Relaxed point defects in Ti8W11TaN20 (Pm)

Each is one defect in a periodic cell, named by the atoms that it adds and removes. Nearby atoms may have rearranged, and its site needn't be the most stable one. Unless it was free, the lattice is the bulk crystal's, which may come from another functional.

One N vacancy (N79Ta4Ti32W44), relaxed in r2SCAN:
159
Lattice="1.4289 0 -12.3923 10.0014 0 12.3914 -7.144 -11.1759 12.3927" pbc="T T T"
W 2.856 0 -9.933
Ti 1.424 -0.004 -7.434
Ti 4.279 -0.006 -7.437
N -1.425 -4.213 -5.787
N 1.42 -1.386 -5.795
N 4.253 -1.417 -5.802
Ti -0.009 -2.803 -4.964
Ti 2.851 -2.8 -4.968
W 2.864 -0.011 -4.994
W 5.718 -0.038 -5.033
N -2.851 -6.988 -3.302
N -0.008 -4.18 -3.303
N -0.014 -1.409 -3.307
N 2.854 -1.435 -3.325
N 5.688 -1.4 -3.323
W -1.424 -5.597 -2.464
W 1.426 -2.792 -2.458
W 4.284 -2.784 -2.473
N -4.286 -9.759 -0.808
N -1.414 -6.974 -0.793
N -1.43 -4.176 -0.82
N 1.429 -4.163 -0.808
N 4.287 -4.178 -0.815
N 1.427 -1.414 -0.81
N 4.285 -1.418 -0.813
N 7.132 -1.409 -0.827
W -2.854 -8.378 0.006
Ti -2.847 -5.585 0.038
Ti -0.007 -5.585 0.047
Ti 2.865 -5.582 0.041
W -0.002 -2.789 0.001
W 2.858 -2.79 0.002
W 5.716 -2.786 0.001
N 5.716 -4.202 1.649
N -0.004 -1.385 1.645
N 2.856 -1.386 1.648
N 5.716 -1.383 1.644
N 8.569 -1.381 1.639
N -2.859 -9.789 1.652
N -2.856 -6.972 1.654
N -0.001 -6.971 1.662
N -0.002 -4.199 1.652
N 2.858 -4.2 1.652
Ti -4.285 -8.383 2.506
Ti -1.428 -8.383 2.509
W -1.43 -5.588 2.466
W 1.429 -5.587 2.468
W 4.289 -5.587 2.462
Ti -1.431 -2.794 2.5
Ti 1.427 -2.795 2.501
Ti 4.287 -2.794 2.501
Ti 7.144 -2.794 2.498
W 4.288 0 2.456
W 7.143 0.001 2.455
W 9.999 0.001 2.455
N -4.289 -9.766 4.124
N -1.428 -9.765 4.124
N -1.429 -7.006 4.134
N 1.429 -7.006 4.129
N -1.431 -4.178 4.124
N 1.426 -4.178 4.125
N 4.286 -4.178 4.121
N 7.147 -4.179 4.123
N 1.422 -1.419 4.119
N 4.285 -1.422 4.119
N 7.148 -1.42 4.117
N 9.998 -1.418 4.119
W -2.852 -8.391 4.941
W -0.001 -8.39 4.938
W -0.005 -2.799 4.93
W 2.855 -2.8 4.929
W 5.716 -2.801 4.928
W 8.573 -2.799 4.929
Ti -2.856 -5.596 4.969
Ti -0.002 -5.595 4.967
Ti 2.858 -5.592 4.961
Ti 5.717 -5.593 4.96
Ti 5.721 -0.005 4.95
Ti 8.574 -0.004 4.958
N -5.714 -9.801 6.602
N -2.856 -9.816 6.601
N 0.008 -9.816 6.591
N -2.855 -6.979 6.614
N 0.001 -6.974 6.611
N 2.863 -6.975 6.599
N 5.718 -6.975 6.601
N -0.006 -4.215 6.603
N 2.858 -4.211 6.598
N 5.717 -4.215 6.597
N 5.737 -1.406 6.584
N 8.575 -1.391 6.6
Ti -4.267 -8.394 7.441
Ti 1.429 -8.386 7.433
Ti 4.287 -8.384 7.428
W -1.429 -5.612 7.413
W 1.433 -5.592 7.401
W 4.288 -5.591 7.399
W 7.146 -5.596 7.404
Ti 4.278 -2.797 7.422
Ti 7.148 -2.796 7.426
W 7.137 -0.006 7.398
W 9.998 -0.003 7.4
Ti -1.412 -8.465 7.483
N -4.282 -9.762 9.093
N 1.444 -9.739 9.082
N -1.423 -7.035 9.121
N 1.462 -6.972 9.075
N 4.287 -6.996 9.087
N 1.436 -4.176 9.087
N 4.281 -4.171 9.082
N 7.148 -4.172 9.086
N 7.13 -1.405 9.084
Ta -5.717 -11.175 9.921
W -2.871 -11.142 9.925
Ta -0.068 -11.075 9.861
W -2.856 -8.423 9.947
W 2.866 -8.377 9.921
W 5.718 -8.38 9.94
Ta -0.001 -5.59 9.929
W 2.86 -5.579 9.923
Ta 5.719 -5.58 9.921
W 5.706 -2.771 9.93
W 8.565 -2.79 9.921
W 0.057 -8.353 9.97
N -2.864 -9.766 11.59
N 2.854 -9.768 11.574
N 0.002 -9.729 11.595
N -0.01 -6.968 11.632
N 2.859 -6.984 11.576
N 5.72 -6.998 11.585
N 5.714 -4.162 11.579
N 8.563 -1.4 11.569
Ti -4.284 -11.174 12.431
Ti -1.439 -11.165 12.415
Ti 1.425 -11.168 12.413
Ti 4.275 -11.173 12.423
W -1.424 -8.37 12.399
W 1.43 -8.371 12.405
W 4.289 -8.376 12.392
Ti 4.282 -5.582 12.428
W 7.137 -2.785 12.386
N -1.429 -9.788 14.042
N 1.427 -9.789 14.041
N 4.285 -9.789 14.038
N 1.43 -6.97 14.049
N 4.288 -6.972 14.04
N 7.143 -4.2 14.039
Ti -0.001 -8.382 14.9
Ti 2.859 -8.382 14.896
W 5.717 -5.588 14.855
N 0.004 -9.764 16.514
N 2.858 -9.764 16.514
N 2.859 -7.005 16.515
N 5.718 -7.008 16.52
W 1.431 -8.385 17.324
W 4.288 -8.386 17.326
N 1.431 -9.795 18.992
N 2.852 -9.764 21.477
W 1.416 -11.168 22.314
